Relaxed point defects in HgCuInTe3 (I-42d)

Each is one defect in a periodic cell, named by the atoms that it adds and removes. Nearby atoms may have rearranged, and its site needn't be the most stable one. Unless it was free, the lattice is the bulk crystal's, which may come from another functional.

Cu in place of one Te atom (Cu17Hg16In16Te47, charge +1), relaxed in r2SCAN+rVV10:
96
Lattice="0 12.5724 0 12.5724 6.2862 0 3.1431 -3.1431 -19.0507" pbc="T T T"
Hg 12.665 12.531 -19.034
Hg 3.594 2.711 -18.806
Hg 5.8 0.53 -18.735
Te 14.25 4.838 -17.457
Te 10.796 7.766 -17.364
Te 14.426 10.957 -17.429
Te 7.805 11.311 -17.432
Te 10.924 1.407 -17.349
Te 7.925 4.73 -17.284
Te 4.601 7.721 -17.349
Cu 4.269 1.236 -16.748
In 6.105 2.952 -16.007
In 6.323 9.445 -15.954
In 12.561 9.448 -15.957
In 12.593 3.134 -15.9
Cu 3.117 6.235 -15.833
Cu 9.379 6.275 -15.803
Cu 9.371 12.562 -15.819
Cu 2.801 -0.291 -15.544
Te 10.843 4.733 -14.355
Te 10.812 11.001 -14.369
Te 8.019 1.595 -14.35
Te 4.534 4.696 -14.348
Te 8.043 7.891 -14.332
Te 14.355 7.936 -14.331
Te 4.603 11.027 -14.323
Te 14.352 14.132 -14.344
Cu 9.438 3.173 -12.874
Cu 3.154 9.445 -12.859
Cu 3.181 3.19 -12.799
In 6.297 6.28 -12.793
In 12.607 6.269 -12.759
Cu 9.468 9.434 -12.84
In 12.564 12.577 -12.785
In 6.332 0.047 -12.712
Te 4.598 1.703 -11.256
Te 7.986 4.604 -11.294
Te 14.28 4.578 -11.275
Te 4.605 7.986 -11.311
Te 10.92 7.982 -11.299
Te 7.999 10.867 -11.282
Te 14.254 10.895 -11.279
Te 10.854 14.262 -11.314
Hg 9.441 6.306 -9.552
Hg 12.54 15.71 -9.552
Hg 3.163 -0.007 -9.522
Hg 6.308 3.162 -9.525
Hg 3.132 6.327 -9.544
Hg 6.297 9.415 -9.546
Hg 12.601 9.412 -9.517
Hg 9.432 12.574 -9.529
Te 1.46 1.428 -7.785
Te 4.825 4.847 -7.817
Te 11.11 4.833 -7.799
Te 7.741 7.73 -7.795
Te 1.434 7.758 -7.796
Te 4.857 11.106 -7.79
Te 11.135 11.115 -7.808
Te 7.738 14.021 -7.789
In 3.141 3.155 -6.323
In 9.412 3.153 -6.296
In 9.44 9.43 -6.322
In 3.129 9.454 -6.301
Cu 6.275 6.273 -6.243
Cu 12.57 6.26 -6.235
Cu 6.299 12.553 -6.227
Cu 12.574 12.558 -6.242
Te 4.728 1.403 -4.761
Te 1.589 4.91 -4.751
Te 4.719 7.687 -4.761
Te 11.016 7.679 -4.759
Te 11.018 13.97 -4.756
Te 7.833 4.908 -4.722
Te 1.559 11.193 -4.699
Te 7.901 11.187 -4.724
Cu 3.184 6.304 -3.251
Cu 9.442 6.304 -3.28
Cu 3.15 12.62 -3.258
In 6.283 9.441 -3.19
In 12.589 9.417 -3.193
Cu 9.486 12.578 -3.239
In 6.258 3.145 -3.136
In 12.584 15.68 -3.136
Te 1.809 1.612 -1.651
Te 1.694 7.665 -1.663
Te 7.984 7.745 -1.725
Te 4.578 11.13 -1.719
Te 11.011 11.18 -1.659
Te 8.001 14.027 -1.71
Te 10.898 17.425 -1.719
Te 4.525 4.809 -1.648
Hg 9.377 9.551 -0.078
Hg 0.142 12.573 -0.105
Hg 6.295 6.272 -0.017
Hg 3.187 9.385 -0.003
Hg 6.204 12.682 0

Cu in place of one Te atom (Cu17Hg16In16Te47, charge -1), relaxed in r2SCAN+rVV10:
96
Lattice="0 12.5724 0 12.5724 6.2862 0 3.1431 -3.1431 -19.0507" pbc="T T T"
Hg 5.544 0.465 -18.952
Hg 3.538 2.524 -19.013
Hg 9.326 3.152 -19.005
Hg 6.365 6.158 -18.985
Hg 9.286 9.592 -19.001
Hg 12.714 12.451 -18.977
Te 7.727 11.393 -17.46
Te 10.941 1.411 -17.373
Te 14.271 4.874 -17.428
Te 10.8 7.796 -17.354
Te 14.511 10.887 -17.44
Te 4.628 7.738 -17.348
Te 7.865 4.668 -17.159
Cu 4.286 1.304 -16.856
In 6.339 9.48 -15.953
In 12.605 9.456 -15.954
In 12.59 3.153 -15.91
Cu 9.366 12.579 -15.853
In 5.982 2.789 -15.792
Cu 3.138 6.239 -15.848
Cu 9.37 6.277 -15.817
Cu 2.876 -0.247 -15.534
Te 10.841 11.032 -14.395
Te 14.36 14.147 -14.366
Te 8.149 1.616 -14.257
Te 4.592 4.827 -14.265
Te 10.865 4.766 -14.349
Te 8.065 7.923 -14.33
Te 14.382 7.956 -14.306
Te 4.632 11.024 -14.284
Cu 3.166 9.444 -12.86
Cu 9.503 9.47 -12.859
Cu 3.235 3.234 -12.81
Cu 9.52 3.22 -12.809
In 12.624 6.315 -12.774
In 12.585 12.598 -12.798
In 6.407 0.058 -12.728
In 6.316 6.368 -12.738
Te 4.637 1.711 -11.28
Te 8.004 4.636 -11.284
Te 14.287 4.602 -11.29
Te 10.924 8 -11.294
Te 8.029 10.861 -11.261
Te 14.258 10.899 -11.285
Te 10.924 14.284 -11.27
Te 4.61 8.044 -11.249
Hg 3.164 0.026 -9.556
Hg 3.15 6.31 -9.562
Hg 9.459 6.311 -9.551
Hg 6.319 3.176 -9.546
Hg 12.599 9.444 -9.519
Hg 6.307 9.465 -9.503
Hg 9.45 12.594 -9.543
Hg 12.615 15.702 -9.528
Te 1.459 1.44 -7.788
Te 4.826 4.833 -7.813
Te 11.135 4.828 -7.816
Te 1.464 7.727 -7.778
Te 7.738 7.723 -7.803
Te 4.826 11.137 -7.788
Te 11.116 11.114 -7.793
Te 7.75 14.039 -7.806
In 3.14 3.149 -6.305
In 9.431 3.162 -6.314
In 3.151 9.428 -6.297
In 9.413 9.425 -6.32
Cu 6.282 12.59 -6.254
Cu 6.271 6.274 -6.245
Cu 12.568 6.26 -6.241
Cu 12.571 12.547 -6.233
Te 10.971 7.643 -4.778
Te 7.838 11.181 -4.766
Te 11.013 13.982 -4.767
Te 4.735 1.401 -4.749
Te 1.578 4.896 -4.732
Te 7.83 4.886 -4.744
Te 4.726 7.672 -4.746
Te 1.564 11.168 -4.737
Cu 9.412 6.274 -3.261
Cu 3.185 12.536 -3.29
Cu 9.403 12.616 -3.316
Cu 3.179 6.294 -3.229
In 6.291 9.427 -3.164
In 12.538 9.385 -3.216
In 6.262 3.157 -3.122
In 12.593 15.685 -3.138
Te 1.74 1.473 -1.775
Te 10.868 11.144 -1.792
Te 1.671 7.678 -1.67
Te 7.95 7.703 -1.691
Te 4.577 11.091 -1.682
Te 7.98 14.018 -1.699
Te 10.873 17.386 -1.711
Te 4.514 4.767 -1.648
Hg 9.356 9.532 -0.058
Hg 0.095 12.552 -0.073

Cu in place of one Te atom (Cu17Hg16In16Te47, charge -3), relaxed in r2SCAN+rVV10:
96
Lattice="0 12.5724 0 12.5724 6.2862 0 3.1431 -3.1431 -19.0507" pbc="T T T"
Hg 9.416 9.5 -18.999
Hg 12.703 12.516 -18.999
Hg 5.826 0.722 -18.723
Hg 3.028 1.702 -17.83
Te 14.091 4.673 -17.457
Te 14.437 10.94 -17.482
Te 10.827 1.371 -17.415
Te 4.61 7.695 -17.373
Te 10.908 7.722 -17.355
Te 7.896 11.228 -17.438
Te 7.895 4.755 -17.274
Cu 4.87 0.606 -16.344
In 6.07 2.801 -16.025
In 6.334 9.433 -16.008
In 12.596 9.505 -15.96
In 12.44 3.065 -15.906
Cu 3.073 6.225 -15.862
Cu 9.373 6.292 -15.838
Cu 15.158 6.257 -15.833
Cu 9.383 12.529 -15.807
Te 4.585 11.247 -14.573
Te 4.575 4.765 -14.357
Te 14.329 14.174 -14.386
Te 8.202 1.654 -14.278
Te 10.808 4.769 -14.322
Te 8.039 7.904 -14.33
Te 10.847 11.022 -14.333
Te 14.234 7.945 -14.221
Cu 3.136 9.584 -13.003
Cu 3.205 3.233 -12.853
In 6.387 0.117 -12.843
Cu 9.503 3.229 -12.762
In 6.256 6.319 -12.802
Cu 9.448 9.463 -12.844
In 12.607 12.604 -12.788
In 12.511 6.337 -12.717
Te 4.598 8.129 -11.382
Te 4.629 1.728 -11.314
Te 7.972 4.657 -11.267
Te 14.294 4.654 -11.327
Te 7.969 10.912 -11.311
Te 14.289 10.914 -11.277
Te 10.939 14.295 -11.257
Te 10.833 8.02 -11.216
Hg 3.188 0.046 -9.566
Hg 3.173 6.405 -9.626
Hg 6.278 9.479 -9.557
Hg 9.423 12.596 -9.571
Hg 12.658 15.721 -9.559
Hg 6.299 3.169 -9.544
Hg 9.394 6.308 -9.478
Hg 12.601 9.458 -9.537
Te 1.475 1.463 -7.804
Te 11.17 4.846 -7.833
Te 4.819 4.88 -7.847
Te 1.484 7.75 -7.791
Te 7.701 7.787 -7.784
Te 11.108 11.135 -7.813
Te 4.851 11.159 -7.789
Te 7.763 14.057 -7.805
In 3.156 3.18 -6.311
In 9.429 9.449 -6.3
In 3.155 9.464 -6.295
Cu 12.567 12.572 -6.252
In 9.485 15.734 -6.323
Cu 6.256 6.293 -6.245
Cu 12.591 6.28 -6.241
Cu 6.317 12.596 -6.231
Te 4.736 1.414 -4.762
Te 1.572 4.912 -4.762
Te 7.881 4.904 -4.806
Te 11.026 7.702 -4.77
Te 11.03 13.98 -4.754
Te 4.692 7.678 -4.742
Te 1.576 11.186 -4.723
Te 7.887 11.204 -4.726
Cu 9.457 6.287 -3.306
In 6.317 3.176 -3.172
Cu 3.079 6.373 -3.212
In 6.275 9.441 -3.183
Cu 9.515 12.546 -3.226
Cu 3.142 12.609 -3.25
In 12.581 9.433 -3.134
In 12.674 15.642 -3.106
Te 4.553 4.798 -1.78
Te 7.965 7.713 -1.758
Te 10.912 17.393 -1.76
Te 1.82 1.581 -1.698
Te 4.587 11.116 -1.704
Te 8.011 14.025 -1.738
Te 1.495 7.519 -1.556
Te 11.077 11.245 -1.634
Hg 9.433 9.532 -0.18
Hg 3.125 9.247 -0.111
Hg 0.156 12.579 -0.123
Hg 6.174 6.298 -0.036

Cu in place of one Te atom (Cu17Hg16In16Te47, charge -2, atomic moments summing to 0.7 μB), relaxed in r2SCAN+rVV10:
96
Lattice="0 12.5724 0 12.5724 6.2862 0 3.1431 -3.1431 -19.0507" pbc="T T T"
Hg 9.422 9.484 -19.03
Hg 12.726 12.514 -19.003
Hg 5.991 0.671 -18.703
Hg 3.069 1.691 -17.89
Te 14.073 4.683 -17.461
Te 14.442 10.91 -17.479
Te 10.847 1.362 -17.41
Te 4.6 7.694 -17.372
Te 7.908 11.206 -17.411
Te 7.919 4.788 -17.305
Te 10.885 7.731 -17.349
Cu 4.901 0.604 -16.389
In 6.206 2.781 -16.109
In 6.313 9.423 -15.987
Cu 2.624 -0.032 -15.86
In 12.46 3.053 -15.894
Cu 3.09 6.196 -15.86
In 12.583 9.506 -15.947
Cu 9.383 6.286 -15.823
Cu 9.381 12.546 -15.802
Te 4.576 11.251 -14.564
Te 4.606 4.676 -14.428
Te 14.346 14.143 -14.386
Te 8.19 1.648 -14.266
Te 10.816 4.751 -14.323
Te 8.039 7.898 -14.329
Te 10.837 11.023 -14.325
Te 14.254 7.938 -14.244
Cu 3.129 9.561 -12.994
Cu 3.208 3.233 -12.859
In 6.369 0.115 -12.816
Cu 9.506 3.224 -12.756
In 6.261 6.268 -12.838
Cu 9.444 9.459 -12.834
In 12.603 12.599 -12.775
In 12.533 6.314 -12.728
Te 4.604 8.088 -11.414
Te 4.615 1.728 -11.304
Te 7.976 4.649 -11.266
Te 14.289 4.628 -11.318
Te 7.96 10.906 -11.304
Te 14.296 10.911 -11.282
Te 10.938 14.291 -11.251
Te 10.857 8.008 -11.24
Hg 3.175 0.036 -9.56
Hg 3.163 6.411 -9.62
Hg 6.274 9.44 -9.568
Hg 9.418 12.594 -9.567
Hg 6.295 3.172 -9.542
Hg 9.404 6.319 -9.495
Hg 12.605 9.452 -9.542
Hg 12.63 15.73 -9.53
Te 1.465 1.455 -7.8
Te 11.135 4.845 -7.812
Te 4.814 4.883 -7.846
Te 1.48 7.763 -7.782
Te 7.711 7.778 -7.781
Te 4.849 11.143 -7.805
Te 11.113 11.134 -7.822
Te 7.746 14.053 -7.806
In 3.139 3.188 -6.319
In 9.445 3.163 -6.306
In 3.145 9.485 -6.287
In 9.429 9.458 -6.303
Cu 12.559 12.576 -6.255
Cu 6.256 6.292 -6.246
Cu 12.576 6.278 -6.239
Cu 6.296 12.59 -6.239
Te 4.717 1.416 -4.761
Te 1.563 4.922 -4.757
Te 7.844 4.911 -4.767
Te 11.02 7.704 -4.762
Te 11.02 13.987 -4.759
Te 4.689 7.69 -4.749
Te 1.57 11.214 -4.703
Te 7.879 11.217 -4.731
Cu 9.45 6.294 -3.297
Cu 3.06 6.409 -3.224
In 6.263 9.458 -3.193
Cu 3.13 12.649 -3.216
Cu 9.501 12.563 -3.231
In 6.272 3.165 -3.145
In 12.56 9.454 -3.135
In 12.659 15.653 -3.118
Te 4.544 4.874 -1.752
Te 7.967 7.741 -1.769
Te 10.913 17.405 -1.754
Te 4.571 11.128 -1.704
Te 8.006 14.042 -1.73
Te 1.806 1.64 -1.641
Te 1.478 7.537 -1.557
Te 11.059 11.264 -1.63
Hg 9.417 9.554 -0.176
Hg 3.1 9.268 -0.125
Hg 0.141 12.588 -0.106
Hg 6.25 6.323 -0.013

Cu in place of one In atom (Cu17Hg16In15Te48, charge -2), relaxed in r2SCAN+rVV10:
96
Lattice="0 12.5724 0 12.5724 6.2862 0 3.1431 -3.1431 -19.0507" pbc="T T T"
Te 4.589 1.446 -17.326
Te 10.876 1.447 -17.325
Te 7.974 4.831 -17.338
Te 14.261 4.829 -17.336
Te 4.592 7.732 -17.325
Te 10.877 7.733 -17.322
Te 7.976 11.114 -17.338
Te 14.26 11.115 -17.333
In 6.287 3.139 -15.851
Cu 3.123 -0.005 -15.771
In 12.576 3.136 -15.848
Cu 3.124 6.28 -15.772
Cu 9.409 6.28 -15.771
In 6.282 9.43 -15.848
In 12.57 9.427 -15.846
Cu 9.408 12.566 -15.773
Te 8.045 1.577 -14.276
Te 4.546 4.728 -14.291
Te 10.833 4.729 -14.293
Te 8.04 7.862 -14.279
Te 14.327 7.865 -14.276
Te 4.537 11.012 -14.286
Te 10.825 11.016 -14.289
Te 14.334 14.151 -14.275
Cu 3.162 3.163 -12.802
Cu 9.45 3.163 -12.801
Cu 3.162 9.444 -12.782
Cu 9.444 9.446 -12.801
In 6.291 0.002 -12.699
In 6.281 6.301 -12.69
In 12.591 6.275 -12.69
In 12.577 12.577 -12.698
Te 4.576 1.676 -11.241
Te 7.983 4.594 -11.246
Te 14.268 4.591 -11.222
Te 4.595 7.976 -11.222
Te 10.883 7.979 -11.246
Te 7.963 10.858 -11.238
Te 14.286 10.898 -11.241
Te 10.896 14.285 -11.236
Hg 6.275 3.132 -9.511
Hg 9.429 6.29 -9.48
Hg 12.599 9.425 -9.509
Hg 9.422 12.573 -9.527
Hg 3.269 -0.099 -9.427
Hg 3.01 6.391 -9.426
Hg 6.19 9.536 -9.427
Hg 12.673 15.591 -9.428
Te 1.463 1.435 -7.806
Te 4.82 4.839 -7.821
Te 11.14 4.816 -7.804
Te 7.715 7.743 -7.795
Te 11.135 11.129 -7.8
Te 7.718 14.002 -7.787
Te 1.586 7.881 -7.607
Te 4.694 10.967 -7.621
In 3.138 3.147 -6.338
In 9.425 3.146 -6.331
Cu 3.133 9.434 -6.268
In 9.422 9.433 -6.331
Cu 6.236 12.499 -6.294
Cu 12.6 12.617 -6.3
Cu 12.617 6.236 -6.226
Cu 6.216 6.313 -6.23
Te 4.594 7.784 -4.908
Te 1.69 11.082 -4.898
Te 4.718 1.377 -4.784
Te 1.567 4.912 -4.776
Te 7.845 4.921 -4.778
Te 11.023 7.668 -4.788
Te 7.849 11.18 -4.759
Te 11.018 13.976 -4.774
Cu 3.188 6.337 -3.354
Cu 3.112 12.536 -3.353
Cu 9.445 6.298 -3.295
In 6.211 9.356 -3.305
Cu 9.444 12.584 -3.302
In 12.651 15.787 -3.303
In 6.278 3.149 -3.235
In 12.587 9.426 -3.23
Te 1.705 1.431 -1.763
Te 4.58 4.849 -1.765
Te 1.696 7.741 -1.773
Te 7.968 7.748 -1.764
Te 4.589 11.112 -1.775
Te 10.895 17.392 -1.762
Te 10.886 11.114 -1.745
Te 7.975 14.026 -1.748
Hg 3.136 3.144 -0.038
Hg 0.023 6.301 -0.038
Hg 6.294 6.282 -0.037
Hg 12.573 6.278 -0.035
Hg 3.134 9.433 -0.043
Hg 9.415 9.425 -0.029
Hg 6.272 12.543 -0.04
Hg 9.431 15.724 -0.03

Cu in place of one In atom (Cu17Hg16In15Te48, charge -1, atomic moments summing to 0.8 μB), relaxed in r2SCAN+rVV10:
96
Lattice="0 12.5724 0 12.5724 6.2862 0 3.1431 -3.1431 -19.0507" pbc="T T T"
Te 4.587 1.444 -17.325
Te 10.875 1.445 -17.328
Te 7.975 4.833 -17.339
Te 14.259 4.832 -17.338
Te 4.588 7.729 -17.327
Te 10.874 7.732 -17.32
Te 7.975 11.117 -17.338
Te 14.26 11.114 -17.333
In 6.288 3.14 -15.853
In 12.576 3.136 -15.85
In 6.28 9.431 -15.852
Cu 3.122 -0.006 -15.771
Cu 3.124 6.278 -15.771
Cu 9.408 6.279 -15.77
In 12.57 9.426 -15.848
Cu 9.409 12.567 -15.773
Te 8.048 1.579 -14.276
Te 4.544 4.726 -14.29
Te 10.831 4.728 -14.291
Te 8.039 7.863 -14.279
Te 14.328 7.865 -14.275
Te 4.534 11.012 -14.286
Te 10.821 11.015 -14.288
Te 14.335 14.15 -14.276
Cu 3.161 3.162 -12.801
Cu 9.45 3.164 -12.8
Cu 3.162 9.444 -12.782
Cu 9.443 9.445 -12.802
In 6.292 0.004 -12.706
In 6.28 6.301 -12.696
In 12.59 6.275 -12.695
In 12.576 12.576 -12.706
Te 4.576 1.678 -11.239
Te 7.981 4.593 -11.243
Te 14.27 4.59 -11.221
Te 4.591 7.977 -11.22
Te 10.882 7.98 -11.244
Te 7.963 10.859 -11.237
Te 14.286 10.897 -11.239
Te 10.897 14.286 -11.234
Hg 6.276 3.133 -9.517
Hg 9.427 6.292 -9.491
Hg 12.596 9.429 -9.517
Hg 9.423 12.576 -9.533
Hg 3.271 -0.097 -9.439
Hg 3.006 6.394 -9.437
Hg 6.19 9.536 -9.444
Hg 12.674 15.597 -9.442
Te 1.468 1.429 -7.811
Te 4.809 4.843 -7.822
Te 11.139 4.815 -7.803
Te 7.709 7.746 -7.794
Te 11.138 11.131 -7.799
Te 7.714 14.002 -7.785
Te 1.575 7.878 -7.605
Te 4.702 10.973 -7.618
In 3.135 3.145 -6.339
In 9.413 3.15 -6.334
Cu 3.137 9.432 -6.289
In 9.435 9.425 -6.336
Cu 6.242 12.498 -6.285
Cu 12.6 12.613 -6.29
Cu 12.63 6.225 -6.238
Cu 6.207 6.316 -6.238
Te 4.586 7.791 -4.899
Te 1.703 11.072 -4.889
Te 4.716 1.375 -4.784
Te 1.573 4.914 -4.772
Te 7.833 4.935 -4.776
Te 11.038 7.651 -4.788
Te 7.861 11.174 -4.76
Te 11.011 13.976 -4.775
Cu 3.191 6.34 -3.345
Cu 9.446 6.3 -3.295
In 6.219 9.367 -3.294
Cu 3.115 12.532 -3.345
Cu 9.445 12.584 -3.296
In 12.645 15.775 -3.292
In 6.275 3.149 -3.23
In 12.59 9.426 -3.225
Te 1.709 1.43 -1.763
Te 4.577 4.85 -1.764
Te 1.696 7.738 -1.766
Te 7.97 7.749 -1.765
Te 4.593 11.114 -1.767
Te 10.893 17.392 -1.764
Te 10.886 11.113 -1.746
Te 7.976 14.027 -1.749
Hg 3.135 3.146 -0.031
Hg 0.02 6.296 -0.031
Hg 6.294 6.283 -0.033
Hg 12.573 6.28 -0.03
Hg 3.135 9.434 -0.036
Hg 9.413 9.429 -0.024
Hg 6.277 12.55 -0.033
Hg 9.434 15.722 -0.025

Hg in place of one Te atom (Cu16Hg17In16Te47, charge +2), relaxed in r2SCAN+rVV10:
96
Lattice="0 12.5724 0 12.5724 6.2862 0 3.1431 -3.1431 -19.0507" pbc="T T T"
Hg 9.479 3.132 -19.036
Hg 6.308 6.308 -19.043
Te 14.258 4.846 -17.411
Te 10.922 1.445 -17.306
Te 7.983 4.816 -17.326
Te 4.596 7.724 -17.316
Te 10.825 7.754 -17.329
Te 14.294 11.087 -17.297
Te 7.955 11.161 -17.293
Hg 4.508 1.323 -17.229
In 6.292 9.405 -15.85
In 12.539 9.416 -15.856
In 6.325 3.181 -15.781
In 12.603 3.157 -15.838
Cu 3.138 6.282 -15.764
Cu 9.412 6.279 -15.767
Cu 9.439 12.584 -15.761
Cu 2.914 -0.18 -15.624
Te 8.052 1.561 -14.277
Te 4.519 4.725 -14.283
Te 10.839 4.731 -14.3
Te 8.054 7.865 -14.284
Te 14.344 7.908 -14.29
Te 4.578 11.035 -14.302
Te 10.827 11.013 -14.295
Te 14.352 14.152 -14.286
Cu 3.168 3.168 -12.78
Cu 9.442 3.174 -12.812
Cu 9.451 9.446 -12.807
Cu 3.159 9.465 -12.818
In 6.302 0.018 -12.664
In 6.307 6.301 -12.703
In 12.602 6.28 -12.711
In 12.581 12.586 -12.718
Te 4.597 8.002 -11.271
Te 10.904 7.989 -11.273
Te 14.265 10.883 -11.253
Te 10.862 14.267 -11.27
Te 4.595 1.705 -11.233
Te 7.986 4.597 -11.248
Te 14.281 4.588 -11.246
Te 7.99 10.867 -11.249
Hg 3.149 0.004 -9.506
Hg 6.301 3.15 -9.503
Hg 3.135 6.316 -9.532
Hg 9.449 6.31 -9.532
Hg 6.29 9.422 -9.513
Hg 12.587 9.418 -9.509
Hg 9.419 12.576 -9.516
Hg 12.558 15.714 -9.533
Te 1.444 1.436 -7.781
Te 4.827 4.846 -7.812
Te 11.118 4.832 -7.801
Te 1.429 7.738 -7.797
Te 7.731 7.722 -7.796
Te 4.843 11.114 -7.793
Te 11.122 11.117 -7.807
Te 7.73 14.015 -7.782
In 3.145 3.148 -6.342
In 9.421 3.147 -6.324
In 3.126 9.437 -6.333
In 9.421 9.43 -6.344
Cu 6.271 6.272 -6.245
Cu 12.561 6.264 -6.239
Cu 6.278 12.556 -6.236
Cu 12.556 12.558 -6.246
Te 4.721 1.402 -4.766
Te 1.584 4.91 -4.774
Te 7.847 4.905 -4.758
Te 4.714 7.686 -4.775
Te 10.99 7.668 -4.782
Te 7.876 11.189 -4.753
Te 11.009 13.968 -4.765
Te 1.57 11.188 -4.742
Cu 3.166 6.294 -3.298
Cu 9.438 6.286 -3.296
In 12.572 9.43 -3.272
Cu 3.156 12.593 -3.291
Cu 9.448 12.59 -3.28
In 6.282 3.152 -3.199
In 6.283 9.438 -3.217
In 12.583 15.703 -3.197
Te 7.968 7.723 -1.755
Te 1.644 1.441 -1.749
Te 4.589 4.87 -1.707
Te 1.744 7.725 -1.715
Te 4.581 11.127 -1.739
Te 10.852 11.057 -1.745
Te 7.985 14.028 -1.73
Te 10.87 17.39 -1.744
Hg 3.232 3.022 -0.12
Hg 12.438 12.67 -0.145
Hg 9.324 9.432 -0.01
Hg 6.267 12.596 -0.036
Hg 9.433 15.708 -0.005
Hg 12.573 18.788 -0.02

Hg in place of one Te atom (Cu16Hg17In16Te47, charge -2), loosely relaxed in r2SCAN+rVV10:
96
Lattice="0 12.5724 0 12.5724 6.2862 0 3.1431 -3.1431 -19.0507" pbc="T T T"
Hg 6.392 6.268 -18.97
Hg 12.562 6.307 -18.996
Hg 9.312 9.63 -18.954
Hg 12.649 12.566 -18.971
Hg 5.699 1.185 -18.803
Te 14.407 10.973 -17.459
Te 7.718 11.36 -17.456
Te 10.839 1.417 -17.349
Te 14.246 4.744 -17.339
Te 4.602 7.731 -17.315
Te 10.847 7.797 -17.347
Te 7.983 4.756 -17.249
Hg 3.539 1.639 -16.804
In 6.221 2.6 -16.169
In 12.539 3.068 -15.86
In 12.652 9.4 -15.898
In 6.348 9.47 -15.942
Cu 3.139 6.174 -15.818
Cu 9.43 6.294 -15.804
Cu 9.363 12.477 -15.836
Cu 2.717 -0.342 -15.37
Te 4.65 4.613 -14.437
Te 10.854 10.967 -14.367
Te 10.821 4.717 -14.306
Te 8.041 7.868 -14.314
Te 4.591 10.961 -14.253
Te 14.353 14.079 -14.333
Te 8.148 1.532 -14.248
Te 14.203 7.839 -14.073
Cu 3.226 3.211 -12.851
Cu 9.467 3.164 -12.792
In 6.249 6.228 -12.835
Cu 3.153 9.372 -12.823
Cu 9.464 9.432 -12.85
In 12.576 12.537 -12.773
In 6.349 0.029 -12.745
In 12.457 6.233 -12.589
Te 4.616 1.7 -11.28
Te 14.277 4.544 -11.263
Te 7.978 4.605 -11.278
Te 4.617 7.935 -11.271
Te 8.004 10.86 -11.27
Te 14.295 10.883 -11.273
Te 10.92 14.25 -11.266
Te 10.805 7.998 -11.178
Hg 3.153 0 -9.575
Hg 6.306 9.401 -9.559
Hg 6.316 3.132 -9.548
Hg 3.154 6.288 -9.514
Hg 9.37 6.258 -9.478
Hg 12.607 9.434 -9.544
Hg 9.443 12.562 -9.543
Hg 12.635 15.628 -9.52
Te 1.49 1.459 -7.814
Te 4.857 4.813 -7.797
Te 11.174 4.812 -7.846
Te 7.732 7.753 -7.758
Te 4.842 11.111 -7.841
Te 11.14 11.116 -7.795
Te 7.764 14.024 -7.799
Te 1.5 7.729 -7.728
In 3.163 3.15 -6.294
Cu 12.606 6.262 -6.288
In 9.453 9.436 -6.295
In 3.174 9.475 -6.273
Cu 6.252 12.574 -6.286
In 9.476 15.727 -6.344
Cu 6.28 6.269 -6.237
Cu 12.576 12.547 -6.223
Te 4.747 1.396 -4.753
Te 7.92 4.911 -4.794
Te 11.05 7.65 -4.795
Te 4.757 7.706 -4.758
Te 7.828 11.197 -4.796
Te 11.031 13.989 -4.756
Te 1.592 4.895 -4.734
Te 1.611 11.257 -4.728
Cu 3.232 6.279 -3.279
Cu 9.482 6.295 -3.283
Cu 9.387 12.623 -3.336
In 6.377 3.145 -3.215
In 12.637 9.344 -3.182
Cu 3.139 12.679 -3.192
In 12.605 15.766 -3.191
In 6.309 9.453 -3.149
Te 10.777 11.022 -1.891
Te 4.667 4.767 -1.784
Te 1.769 7.801 -1.778
Te 8.022 7.738 -1.731
Te 4.613 11.156 -1.697
Te 8.015 14.025 -1.694
Te 10.92 17.441 -1.693
Te 1.886 1.686 -1.586
Hg 0.192 5.942 -0.328
Hg 6.224 6.329 -0.051
Hg 0.213 12.617 -0.109
